Relaxed structures: F-43m ZnSe(110) on Fddd RuAl2(111)

4 cells of ZnSe(110) on 4 of RuAl2(111), with [1-11] along [1-21]; the film is strained by +3.4% and −4.1% in the plane and +0.0% along its normal. The learned potential PET-MAD placed the film on the substrate, for up to three pairs of terminations. DFT then relaxed up to 6 Å on each side of the interface, with the rest of the substrate held and the rest of the film rigid, and the same atoms of each slab alone.

The interface (96 Al, 48 Ru, 40 Se and 40 Zn atoms), relaxed in r2SCAN+rVV10:
224
Lattice="8.0516 -4.8304 0 2.3885 9.6608 0 0 0 56" pbc="T T F"
Al 6.112 -1.889 7.475
Al 2.683 2.941 7.475
Al 7.306 2.941 7.475
Al 3.878 7.772 7.475
Al 3.995 0.2 8.096
Al 8.617 0.2 8.096
Al 5.189 5.03 8.096
Al 9.812 5.03 8.096
Ru 8.389 -2.287 8.524
Ru 4.96 2.543 8.524
Ru 9.583 2.543 8.524
Ru 6.154 7.374 8.524
Ru 1.483 -0.363 9.495
Ru 6.106 -0.363 9.495
Ru 2.678 4.467 9.495
Ru 7.301 4.467 9.495
Al 6.089 -2.968 9.745
Al 2.66 1.862 9.745
Al 7.283 1.862 9.745
Al 3.855 6.693 9.745
Al 3.76 -0.879 10.599
Al 8.383 -0.879 10.599
Al 4.954 3.951 10.599
Al 9.577 3.951 10.599
Al 0.369 1.378 10.969
Al 4.992 1.378 10.969
Al 1.563 6.208 10.969
Al 6.186 6.208 10.969
Al 6.1 -1.473 11.87
Al 2.672 3.358 11.87
Al 7.295 3.358 11.87
Al 3.866 8.188 11.87
Ru 2.622 0.806 12.207
Ru 7.245 0.806 12.207
Ru 3.817 5.637 12.207
Ru 8.44 5.637 12.207
Ru 3.737 -2.032 13.1
Ru 8.36 -2.032 13.1
Ru 4.931 2.799 13.1
Ru 9.554 2.799 13.1
Al 0.254 0.249 13.391
Al 4.877 0.249 13.391
Al 1.448 5.08 13.391
Al 6.071 5.08 13.391
Al 5.994 -2.59 14.31
Al 2.565 2.241 14.31
Al 7.188 2.241 14.31
Al 3.759 7.071 14.31
Al 2.597 -0.33 14.647
Al 7.22 -0.33 14.647
Al 3.791 4.5 14.647
Al 8.414 4.5 14.647
Al 8.337 -3.169 15.566
Al 4.909 1.661 15.566
Al 9.531 1.661 15.566
Al 6.103 6.492 15.566
Ru 4.854 -0.888 15.856
Ru 1.425 3.942 15.856
Ru 6.048 3.942 15.856
Ru 2.62 8.773 15.856
Ru 2.543 1.103 16.775
Ru 7.165 1.103 16.775
Ru 3.737 5.934 16.775
Ru 8.36 5.934 16.775
Al 2.488 -1.446 17.066
Al 7.111 -1.446 17.066
Al 3.682 3.385 17.066
Al 8.305 3.385 17.066
Al 0.177 0.545 17.985
Al 4.8 0.545 17.985
Al 1.371 5.376 17.985
Al 5.994 5.376 17.985
Al 4.831 -2.025 18.322
Al 1.403 2.805 18.322
Al 6.026 2.805 18.322
Al 2.597 7.636 18.322
Al 2.52 -0.034 19.24
Al 7.143 -0.034 19.24
Al 3.714 4.796 19.24
Al 8.337 4.796 19.24
Ru 7.088 -2.583 19.531
Ru 3.66 2.247 19.531
Ru 8.283 2.247 19.531
Ru 4.854 7.077 19.531
Ru 4.777 -0.592 20.45
Ru 1.348 4.239 20.45
Ru 5.971 4.239 20.45
Ru 2.543 9.069 20.45
Al 1.294 1.689 20.741
Al 5.917 1.689 20.741
Al 2.488 6.519 20.741
Al 7.111 6.519 20.741
Al 2.411 -1.15 21.659
Al 7.034 -1.15 21.659
Al 3.605 3.68 21.659
Al 8.228 3.68 21.659
Al 7.066 -3.721 21.997
Al 3.637 1.11 21.997
Al 8.26 1.11 21.997
Al 4.831 5.94 21.997
Al 4.754 -1.729 22.915
Al 1.326 3.101 22.915
Al 5.949 3.101 22.915
Al 2.52 7.931 22.915
Ru 1.271 0.552 23.206
Ru 5.894 0.552 23.206
Ru 2.466 5.382 23.206
Ru 7.089 5.382 23.206
Ru 7.008 -2.281 24.114
Ru 3.59 2.532 24.118
Ru 8.204 2.555 24.099
Ru 4.786 7.375 24.135
Al 3.532 -0.021 24.405
Al 8.13 0.024 24.437
Al 4.738 4.834 24.434
Al 9.356 4.839 24.426
Al 1.218 1.969 25.341
Al 5.864 1.97 25.332
Al 2.386 6.807 25.326
Al 7.025 6.805 25.344
Al 2.422 4.245 25.603
Al 1.288 -0.627 25.694
Al 5.865 -0.608 25.721
Al 7.078 4.235 25.671
Al 3.597 1.425 26.535
Al 6.995 -3.343 26.586
Al 8.157 1.485 26.63
Al 4.726 6.257 26.639
Ru 8.156 -1.09 26.772
Ru 4.697 3.712 26.817
Ru 9.372 3.743 26.786
Ru 3.51 -1.175 26.976
Ru 1.289 0.832 27.786
Ru 5.848 0.864 27.771
Ru 2.342 5.651 27.766
Ru 7.144 5.68 27.823
Al 2.272 3.178 28.006
Al 6.819 3.217 28.159
Al 3.33 7.937 28.165
Al 5.981 -1.65 28.288
Al 3.639 0.448 28.874
Al 4.411 4.894 28.901
Al 9.332 5.078 28.869
Al 8.064 0.102 28.966
Zn 5.912 7.342 29.281
Zn 1.972 6.219 30.115
Zn 1.533 1.832 30.249
Se 6.575 1.785 30.231
Zn 7.145 5.021 30.333
Se 7.496 -1.739 30.543
Se 2.982 9.146 30.475
Se 4.894 5.726 31.046
Se 4.164 -0.941 32.152
Zn 5.019 1.338 32.24
Se 2.871 2.581 32.28
Se 9.465 1.464 32.513
Zn 6.223 -2.105 32.563
Se 8.106 5.128 32.576
Zn 10.073 3.785 32.728
Zn 3.363 4.92 32.776
Zn 3.12 -1.546 34.305
Zn 1.659 2.027 34.363
Se 6.1 2.047 34.359
Se 7.614 -1.569 34.47
Se 1.038 -0.333 34.51
Zn 8.14 0.796 34.505
Zn 6.776 4.392 34.465
Se 4.786 5.73 34.55
Zn 6.329 -2.219 36.432
Se 4.266 -0.969 36.432
Zn 4.913 1.403 36.432
Se 9.486 1.446 36.432
Se 2.851 2.654 36.432
Zn 10.133 3.819 36.432
Zn 3.498 5.026 36.432
Se 8.071 5.069 36.432
Zn 3.011 -1.616 38.427
Se 7.584 -1.573 38.428
Se 0.948 -0.365 38.428
Zn 8.231 0.8 38.427
Zn 1.595 2.007 38.427
Se 6.169 2.05 38.428
Zn 6.816 4.422 38.427
Se 4.753 5.673 38.428
Zn 6.329 -2.219 40.423
Se 4.266 -0.969 40.423
Zn 4.913 1.403 40.423
Se 9.486 1.446 40.423
Se 2.851 2.654 40.423
Zn 10.133 3.819 40.423
Zn 3.498 5.026 40.423
Se 8.071 5.069 40.423
Zn 3.011 -1.616 42.418
Se 7.584 -1.573 42.419
Se 0.948 -0.365 42.419
Zn 8.231 0.8 42.418
Zn 1.595 2.007 42.418
Se 6.169 2.05 42.419
Zn 6.816 4.422 42.418
Se 4.753 5.673 42.419
Zn 6.318 -2.227 44.385
Se 4.251 -0.977 44.43
Zn 4.902 1.396 44.385
Se 9.471 1.438 44.43
Se 2.835 2.646 44.43
Zn 10.122 3.811 44.385
Zn 3.487 5.019 44.385
Se 8.055 5.061 44.43
Se 7.585 -1.564 46.378
Se 0.949 -0.356 46.378
Se 6.169 2.059 46.378
Se 4.753 5.682 46.378
Zn 3.018 -1.597 46.49
Zn 8.238 0.818 46.49
Zn 1.603 2.026 46.49
Zn 6.823 4.441 46.49
Zn 5.959 -2.411 47.902
Zn 4.543 1.212 47.902
Zn 9.763 3.627 47.902
Zn 3.127 4.835 47.902
Se 4.162 -1.027 48.554
Se 9.383 1.388 48.554
Se 2.747 2.596 48.554
Se 7.967 5.011 48.554

The strained slab of F-43m ZnSe(110) alone (40 Se and 40 Zn atoms), relaxed in r2SCAN+rVV10:
80
Lattice="8.0516 -4.8304 0 2.3885 9.6608 0 0 0 32" pbc="T T F"
Se 7.471 -1.657 6.869
Se 0.834 -0.449 6.869
Se 6.055 1.966 6.869
Se 4.639 5.589 6.87
Zn 7.848 0.581 7.525
Zn 1.213 1.789 7.526
Zn 6.432 4.205 7.526
Zn 5.016 7.827 7.526
Zn 6.327 -2.22 8.937
Zn 4.911 1.402 8.936
Zn 10.13 3.818 8.937
Zn 3.495 5.025 8.936
Se 4.256 -0.982 9.048
Se 9.476 1.432 9.047
Se 2.841 2.64 9.047
Se 8.06 5.057 9.047
Zn 2.989 -1.64 11.043
Se 7.557 -1.598 10.998
Se 0.921 -0.391 10.997
Zn 8.209 0.776 11.043
Zn 1.573 1.983 11.043
Se 6.14 2.025 10.997
Zn 6.794 4.399 11.043
Se 4.725 5.647 10.997
Zn 6.319 -2.234 13.009
Se 4.256 -0.984 13.01
Zn 4.904 1.388 13.009
Se 9.476 1.431 13.01
Se 2.841 2.639 13.01
Zn 10.124 3.804 13.009
Zn 3.488 5.011 13.009
Se 8.061 5.054 13.01
Zn 3.001 -1.631 15.005
Se 7.574 -1.588 15.005
Se 0.939 -0.38 15.005
Zn 8.221 0.785 15.005
Zn 1.586 1.992 15.005
Se 6.159 2.035 15.005
Zn 6.806 4.407 15.005
Se 4.743 5.658 15.005
Zn 6.319 -2.234 17
Se 4.256 -0.984 17.001
Zn 4.904 1.388 17
Se 9.476 1.431 17.001
Se 2.841 2.639 17.001
Zn 10.124 3.804 17
Zn 3.488 5.011 17
Se 8.061 5.054 17.001
Zn 3.001 -1.631 18.996
Se 7.574 -1.588 18.997
Se 0.939 -0.38 18.997
Zn 8.221 0.785 18.996
Zn 1.586 1.992 18.996
Se 6.159 2.035 18.997
Zn 6.806 4.407 18.996
Se 4.743 5.658 18.997
Zn 6.308 -2.242 20.962
Se 4.241 -0.992 21.008
Zn 4.892 1.381 20.962
Se 9.461 1.423 21.008
Se 2.825 2.631 21.008
Zn 10.113 3.796 20.962
Zn 3.477 5.003 20.962
Se 8.045 5.046 21.008
Se 7.575 -1.579 22.956
Se 0.939 -0.371 22.956
Se 6.159 2.044 22.956
Se 4.744 5.667 22.956
Zn 3.008 -1.612 23.067
Zn 8.229 0.803 23.067
Zn 1.593 2.011 23.067
Zn 6.813 4.426 23.067
Zn 5.949 -2.426 24.48
Zn 4.533 1.197 24.48
Zn 9.753 3.612 24.48
Zn 3.118 4.82 24.48
Se 4.153 -1.042 25.131
Se 9.373 1.373 25.131
Se 2.737 2.581 25.131
Se 7.957 4.996 25.131
